Relaxed surfaces of AlPO4 (Pnma)

Miller indices refer to the conventional cell with roughly a = 9.4 Å, b = 5.5 Å, c = 4.6 Å. A slab's termination, or an adsorbate's site, needn't be the most stable one. Unless it was free, the lattice is the bulk crystal's, which may come from another functional.

A (010) slab (8 Al, 32 O and 8 P atoms), relaxed in r2SCAN:
48
Lattice="4.6049 0 0 0 9.5149 0 0 0 24.5882" pbc="T T F"
O 3.545 1.746 6.947
O 3.363 6.503 6.947
O 1.234 1.383 7.85
O 1.069 6.14 7.85
P 2.682 0.993 7.93
O 4.113 4.235 7.919
P 4.225 5.75 7.93
O 2.794 8.993 7.919
Al 0.005 2.563 8.243
Al 2.297 7.321 8.243
O 3.336 1.61 9.285
O 3.571 6.367 9.285
O 1.071 3.079 9.761
O 1.231 7.836 9.761
O 1.55 0.576 10.903
Al 2.455 2.157 10.879
O 3.496 3.657 10.872
P 0.385 3.872 10.925
O 0.752 5.334 10.903
Al 4.452 6.915 10.879
O 3.412 8.415 10.872
P 1.918 8.629 10.925
O 1.08 3.114 12.107
O 1.222 7.871 12.107
O 3.383 1.643 12.481
O 3.525 6.401 12.481
P 2.687 0.886 13.663
O 1.193 1.1 13.716
Al 0.153 2.6 13.71
O 3.852 4.181 13.685
P 4.22 5.643 13.663
O 1.109 5.858 13.716
Al 2.15 7.358 13.71
O 3.055 8.939 13.685
O 3.374 1.679 14.827
O 3.533 6.436 14.827
O 1.034 3.148 15.304
O 1.269 7.905 15.304
Al 2.307 2.194 16.345
Al 4.6 6.952 16.345
O 1.811 0.522 16.669
O 3.536 3.375 16.738
P 0.38 3.765 16.658
O 0.492 5.28 16.669
O 3.371 8.132 16.738
P 1.923 8.522 16.658
O 1.242 3.012 17.641
O 1.06 7.769 17.641
